Relaxed structures from a DFT study of gaseous Si(iBu)Cl2; name: dichloro(isobutyl)silicon

They can include metastable forms and fragments. An ion may have rearranged or come apart. Learned potentials proposed many of the starting structures.

The neutral form of Si(iBu)Cl2 (4 C, 2 Cl, 9 H and 1 Si atoms, doublet), relaxed in ωB97X-D3(BJ):
16
pbc="F F F"
Si 0.939 -0.367 -2.184
C -0.592 0.886 1.57
C 0.077 -0.032 0.542
C -0.603 -1.403 0.503
C 0.09 0.629 -0.846
H -1.65 1.06 1.308
H -0.563 0.44 2.577
H -0.091 1.866 1.618
H 1.126 -0.181 0.85
H -1.646 -1.315 0.152
H -0.08 -2.099 -0.176
H -0.621 -1.867 1.501
H -0.939 0.835 -1.19
H 0.612 1.603 -0.815
Cl 2.832 -0.863 -1.546
Cl 1.11 0.809 -3.864

The cation of Si(iBu)Cl2 (4 C, 2 Cl, 9 H and 1 Si atoms, charge +1, singlet), relaxed in ωB97X-D3(BJ):
16
pbc="F F F"
Si 1.03 -0.383 -1.85
C -0.699 0.952 1.58
C 0.126 0.104 0.614
C -0.6 -1.181 0.203
C 0.48 0.901 -0.675
H -1.663 1.239 1.129
H -0.907 0.389 2.502
H -0.161 1.87 1.859
H 1.073 -0.175 1.105
H -1.557 -0.973 -0.303
H 0.015 -1.818 -0.497
H -0.791 -1.857 1.049
H -0.41 1.396 -1.099
H 1.26 1.662 -0.514
Cl 0.05 -0.828 -3.493
Cl 2.754 -1.297 -1.61

The anion of Si(iBu)Cl2 (4 C, 2 Cl, 9 H and 1 Si atoms, charge -1, singlet), relaxed in ωB97X-D3(BJ):
16
pbc="F F F"
Si -1.511 0.415 -1.969
C -0.214 -1.63 0.419
C -0.047 -0.109 0.514
C 1.143 0.241 1.417
C 0.08 0.533 -0.875
H 0.68 -2.088 -0.042
H -1.08 -1.893 -0.209
H -0.352 -2.086 1.415
H -0.957 0.303 0.989
H 2.086 -0.132 0.978
H 1.24 1.333 1.536
H 1.039 -0.205 2.424
H 0.903 0.048 -1.437
H 0.347 1.6 -0.779
Cl -2.64 1.942 -0.821
Cl -0.718 1.728 -3.56

The neutral form of Si(iBu)Cl (4 C, 1 Cl, 9 H and 1 Si atoms, singlet), relaxed in ωB97X-D3(BJ):
15
pbc="F F F"
Si 0.863 2.576 -0.075
C -0.648 -0.07 -1.305
C -0.244 -0.133 0.172
C 0.005 -1.577 0.615
C 0.982 0.759 0.427
H -1.524 -0.704 -1.513
H -0.912 0.959 -1.61
H 0.177 -0.412 -1.953
H -1.079 0.27 0.769
H 0.273 -1.626 1.682
H 0.833 -2.027 0.039
H -0.89 -2.201 0.46
H 1.869 0.34 -0.085
H 1.234 0.773 1.508
Cl -0.937 3.074 0.868

The cation of Si(iBu)Cl (4 C, 1 Cl, 9 H and 1 Si atoms, charge +1, doublet), relaxed in ωB97X-D3(BJ):
15
pbc="F F F"
Si 0.22 -0.991 1.665
C 1.16 0.668 -0.055
C -0.124 0.103 -0.67
C -1.326 1 -0.382
C -0.329 -1.314 -0.092
H 1.057 0.749 1.081
H 2.055 0.064 -0.263
H 1.36 1.717 -0.321
H 0.021 0.013 -1.76
H -2.242 0.595 -0.836
H -1.505 1.093 0.708
H -1.167 2.014 -0.775
H -1.359 -1.691 -0.164
H 0.371 -2.067 -0.493
Cl 1.809 -1.955 2.358

The anion of Si(iBu)Cl (4 C, 1 Cl, 9 H and 1 Si atoms, charge -1, doublet), relaxed in ωB97X-D3(BJ):
15
pbc="F F F"
Si -2.665 -0.879 -0.213
C -0.078 1.409 -0.603
C 0.211 -0.038 -0.194
C 1.563 -0.131 0.526
C -0.935 -0.624 0.648
H -0.136 2.06 0.29
H -1.046 1.473 -1.125
H 0.71 1.813 -1.264
H 0.279 -0.642 -1.116
H 1.803 -1.177 0.781
H 1.542 0.445 1.47
H 2.388 0.267 -0.093
H -1.114 0.03 1.528
H -0.62 -1.605 1.052
Cl -1.903 -2.4 -1.686
